Relaxed surfaces of Zr3As (P42/n)

Miller indices refer to the conventional cell with roughly a = 11.0 Å, c = 5.5 Å. A slab's termination, or an adsorbate's site, needn't be the most stable one. Unless it was free, the lattice is the bulk crystal's, which may come from another functional.

A (110) slab (16 As and 48 Zr atoms), relaxed in r2SCAN:
64
Lattice="5.4707 0 0 0 15.5872 0 0 0 28.9723" pbc="T T F"
Zr 4.215 3.569 7.735
Zr 1.256 11.362 7.735
Zr 2.894 6.411 7.844
Zr 2.577 14.205 7.844
As 0.172 5.912 7.852
As 5.298 13.706 7.852
Zr 0.132 0.869 8.138
Zr 5.338 8.663 8.138
As 2.868 1.287 8.493
As 2.602 9.081 8.493
Zr 1.533 3.759 9.096
Zr 3.938 11.552 9.096
Zr 1.395 7.024 10.327
Zr 4.076 14.818 10.327
Zr 4.298 5.337 10.424
Zr 1.173 13.13 10.424
Zr 4.255 2.413 10.752
Zr 1.215 10.207 10.752
Zr 1.44 0.813 10.862
Zr 4.031 8.606 10.862
Zr 1.537 4.077 12.076
Zr 3.934 11.87 12.076
As 2.942 6.507 12.561
As 2.529 14.301 12.561
As 0.193 1.916 13.194
Zr 0.177 6.919 13.192
As 5.278 9.71 13.194
Zr 5.294 14.713 13.192
Zr 2.898 1.289 13.619
Zr 2.573 9.082 13.619
Zr 4.152 4.164 13.68
Zr 1.319 11.958 13.68
Zr 1.319 3.629 15.292
Zr 4.152 11.423 15.292
Zr 2.573 6.505 15.353
Zr 2.898 14.298 15.353
Zr 5.294 0.874 15.78
As 5.278 5.877 15.779
Zr 0.177 8.668 15.78
As 0.193 13.671 15.779
As 2.529 1.286 16.412
As 2.942 9.08 16.412
Zr 3.934 3.717 16.897
Zr 1.537 11.51 16.897
Zr 4.031 6.981 18.11
Zr 1.44 14.774 18.11
Zr 1.215 5.38 18.221
Zr 4.255 13.174 18.221
Zr 1.173 2.457 18.549
Zr 4.298 10.251 18.549
Zr 4.076 0.769 18.646
Zr 1.395 8.563 18.646
Zr 3.938 4.035 19.876
Zr 1.533 11.829 19.876
As 2.602 6.506 20.479
As 2.868 14.3 20.479
Zr 5.338 6.925 20.834
Zr 0.132 14.718 20.834
Zr 2.577 1.382 21.129
As 5.298 1.881 21.12
Zr 2.894 9.176 21.129
As 0.172 9.675 21.12
Zr 1.256 4.225 21.237
Zr 4.215 12.019 21.237

A (110) slab with H added as an adsorbate (32 As, 1 H and 96 Zr atoms), relaxed in r2SCAN with the first 64 atoms held:
129
Lattice="10.9413 0 0 0 15.5872 0 0 0 28.9723" pbc="T T F"
Zr 4.215 3.569 6.485
Zr 9.686 3.569 6.485
Zr 1.256 11.362 6.485
Zr 6.726 11.362 6.485
As 0.172 5.912 6.602
As 5.643 5.912 6.602
Zr 2.894 6.411 6.594
Zr 8.365 6.411 6.594
As 5.298 13.706 6.602
As 10.769 13.706 6.602
Zr 2.577 14.205 6.594
Zr 8.047 14.205 6.594
Zr 0.132 0.869 6.888
Zr 5.603 0.869 6.888
Zr 5.338 8.663 6.888
Zr 10.809 8.663 6.888
As 2.868 1.287 7.243
As 8.339 1.287 7.243
As 2.602 9.081 7.243
As 8.073 9.081 7.243
Zr 1.533 3.759 7.846
Zr 7.003 3.759 7.846
Zr 3.938 11.552 7.846
Zr 9.409 11.552 7.846
Zr 1.395 7.024 9.077
Zr 6.865 7.024 9.077
Zr 4.076 14.818 9.077
Zr 9.547 14.818 9.077
Zr 4.298 5.337 9.174
Zr 9.769 5.337 9.174
Zr 1.173 13.13 9.174
Zr 6.643 13.13 9.174
Zr 4.255 2.413 9.502
Zr 9.726 2.413 9.502
Zr 1.215 10.207 9.502
Zr 6.686 10.207 9.502
Zr 1.44 0.813 9.612
Zr 6.91 0.813 9.612
Zr 4.031 8.606 9.612
Zr 9.502 8.606 9.612
Zr 1.537 4.077 10.826
Zr 7.007 4.077 10.826
Zr 3.934 11.87 10.826
Zr 9.405 11.87 10.826
As 2.942 6.507 11.311
As 8.412 6.507 11.311
As 2.529 14.301 11.311
As 8 14.301 11.311
As 0.193 1.916 11.944
As 5.664 1.916 11.944
Zr 0.177 6.919 11.942
Zr 5.648 6.919 11.942
As 5.278 9.71 11.944
As 10.748 9.71 11.944
Zr 5.294 14.713 11.942
Zr 10.764 14.713 11.942
Zr 2.898 1.289 12.369
Zr 8.368 1.289 12.369
Zr 4.152 4.164 12.43
Zr 9.623 4.164 12.43
Zr 2.573 9.082 12.369
Zr 8.044 9.082 12.369
Zr 1.319 11.958 12.43
Zr 6.789 11.958 12.43
Zr 1.317 3.631 14.039
Zr 6.788 3.63 14.038
Zr 4.154 11.424 14.044
Zr 9.627 11.424 14.042
Zr 2.573 6.505 14.103
Zr 8.043 6.505 14.103
Zr 2.903 14.297 14.102
Zr 8.371 14.297 14.104
Zr 5.289 0.874 14.532
Zr 10.76 0.879 14.529
As 5.276 5.877 14.529
As 10.747 5.878 14.528
Zr 0.18 8.667 14.529
Zr 5.649 8.669 14.53
As 0.196 13.674 14.528
As 5.667 13.672 14.532
As 2.526 1.285 15.165
As 7.995 1.286 15.163
As 2.943 9.082 15.162
As 8.414 9.08 15.16
Zr 3.932 3.714 15.643
Zr 9.405 3.717 15.645
Zr 1.547 11.517 15.647
Zr 7.011 11.507 15.644
Zr 4.03 6.98 16.858
Zr 9.503 6.981 16.859
Zr 1.44 14.775 16.859
Zr 6.896 14.781 16.866
Zr 1.218 5.382 16.965
Zr 6.688 5.38 16.967
Zr 4.264 13.181 16.983
Zr 9.725 13.172 16.97
Zr 1.164 2.46 17.295
Zr 6.635 2.464 17.292
Zr 9.766 10.248 17.299
Zr 4.281 10.266 17.299
Zr 4.078 0.772 17.404
Zr 9.54 0.773 17.394
Zr 1.397 8.569 17.396
Zr 6.87 8.568 17.397
Zr 3.935 4.037 18.617
Zr 9.407 4.036 18.626
Zr 1.542 11.828 18.624
Zr 7.038 11.821 18.6
As 2.601 6.504 19.225
As 8.074 6.509 19.226
As 2.862 14.299 19.195
As 8.332 14.299 19.209
Zr 5.342 6.92 19.579
Zr 10.812 6.929 19.58
Zr 0.131 14.714 19.587
As 5.295 1.887 19.846
As 5.637 9.677 19.848
Zr 5.623 14.71 19.752
Zr 2.572 1.386 19.878
Zr 8.043 1.393 19.87
As 10.767 1.88 19.865
Zr 2.888 9.165 19.894
Zr 8.366 9.176 19.884
As 0.173 9.682 19.87
Zr 1.256 4.223 19.98
Zr 6.724 4.232 19.985
Zr 9.681 12.025 19.982
Zr 4.293 12.06 20.051
H 4.994 13.554 21.26

A (110) slab with H added as an adsorbate (32 As, 1 H and 96 Zr atoms), relaxed in r2SCAN with the first 64 atoms held:
129
Lattice="10.9413 0 0 0 15.5872 0 0 0 28.9723" pbc="T T F"
Zr 4.215 3.569 6.485
Zr 9.686 3.569 6.485
Zr 1.256 11.362 6.485
Zr 6.726 11.362 6.485
As 0.172 5.912 6.602
As 5.643 5.912 6.602
Zr 2.894 6.411 6.594
Zr 8.365 6.411 6.594
As 5.298 13.706 6.602
As 10.769 13.706 6.602
Zr 2.577 14.205 6.594
Zr 8.047 14.205 6.594
Zr 0.132 0.869 6.888
Zr 5.603 0.869 6.888
Zr 5.338 8.663 6.888
Zr 10.809 8.663 6.888
As 2.868 1.287 7.243
As 8.339 1.287 7.243
As 2.602 9.081 7.243
As 8.073 9.081 7.243
Zr 1.533 3.759 7.846
Zr 7.003 3.759 7.846
Zr 3.938 11.552 7.846
Zr 9.409 11.552 7.846
Zr 1.395 7.024 9.077
Zr 6.865 7.024 9.077
Zr 4.076 14.818 9.077
Zr 9.547 14.818 9.077
Zr 4.298 5.337 9.174
Zr 9.769 5.337 9.174
Zr 1.173 13.13 9.174
Zr 6.643 13.13 9.174
Zr 4.255 2.413 9.502
Zr 9.726 2.413 9.502
Zr 1.215 10.207 9.502
Zr 6.686 10.207 9.502
Zr 1.44 0.813 9.612
Zr 6.91 0.813 9.612
Zr 4.031 8.606 9.612
Zr 9.502 8.606 9.612
Zr 1.537 4.077 10.826
Zr 7.007 4.077 10.826
Zr 3.934 11.87 10.826
Zr 9.405 11.87 10.826
As 2.942 6.507 11.311
As 8.412 6.507 11.311
As 2.529 14.301 11.311
As 8 14.301 11.311
As 0.193 1.916 11.944
As 5.664 1.916 11.944
Zr 0.177 6.919 11.942
Zr 5.648 6.919 11.942
As 5.278 9.71 11.944
As 10.748 9.71 11.944
Zr 5.294 14.713 11.942
Zr 10.764 14.713 11.942
Zr 2.898 1.289 12.369
Zr 8.368 1.289 12.369
Zr 4.152 4.164 12.43
Zr 9.623 4.164 12.43
Zr 2.573 9.082 12.369
Zr 8.044 9.082 12.369
Zr 1.319 11.958 12.43
Zr 6.789 11.958 12.43
Zr 1.319 3.631 14.04
Zr 6.788 3.63 14.04
Zr 4.151 11.425 14.041
Zr 9.628 11.424 14.045
Zr 2.572 6.508 14.104
Zr 8.043 6.504 14.103
Zr 2.899 14.297 14.107
Zr 8.374 14.298 14.104
Zr 5.294 0.874 14.529
Zr 10.766 0.874 14.529
As 5.275 5.877 14.528
As 10.746 5.877 14.528
Zr 0.176 8.669 14.533
Zr 5.644 8.667 14.525
As 0.196 13.67 14.533
As 5.668 13.671 14.525
As 2.53 1.286 15.162
As 8.001 1.287 15.16
As 2.935 9.082 15.163
As 8.414 9.081 15.165
Zr 3.935 3.716 15.644
Zr 9.405 3.716 15.643
Zr 7.012 11.509 15.641
Zr 1.538 11.514 15.657
Zr 4.027 6.985 16.857
Zr 9.503 6.981 16.86
Zr 1.444 14.772 16.867
Zr 6.921 14.774 16.858
Zr 1.214 5.382 16.967
Zr 6.687 5.375 16.965
Zr 4.264 13.171 16.961
Zr 9.739 13.17 16.984
Zr 1.172 2.457 17.296
Zr 6.644 2.457 17.295
Zr 4.292 10.248 17.292
Zr 9.74 10.258 17.329
Zr 4.078 0.77 17.393
Zr 9.549 0.769 17.391
Zr 1.386 8.577 17.406
Zr 6.858 8.554 17.384
Zr 3.934 4.028 18.623
Zr 9.412 4.042 18.615
Zr 6.976 11.823 18.579
Zr 1.527 11.855 18.711
As 2.602 6.511 19.218
As 8.069 6.495 19.217
As 2.918 14.314 19.209
As 8.36 14.3 19.226
Zr 5.336 6.914 19.576
Zr 10.813 6.91 19.593
Zr 0.171 14.736 19.604
Zr 5.632 14.719 19.584
As 5.636 9.659 19.848
Zr 2.58 1.392 19.878
Zr 8.055 1.388 19.875
As 5.303 1.878 19.864
As 10.773 1.896 19.857
Zr 8.337 9.145 19.892
Zr 2.889 9.187 19.877
As 0.147 9.67 19.894
Zr 1.259 4.238 19.986
Zr 6.728 4.223 19.984
Zr 4.25 12.014 19.992
Zr 9.625 11.997 20.023
H 0.529 12.821 20.317
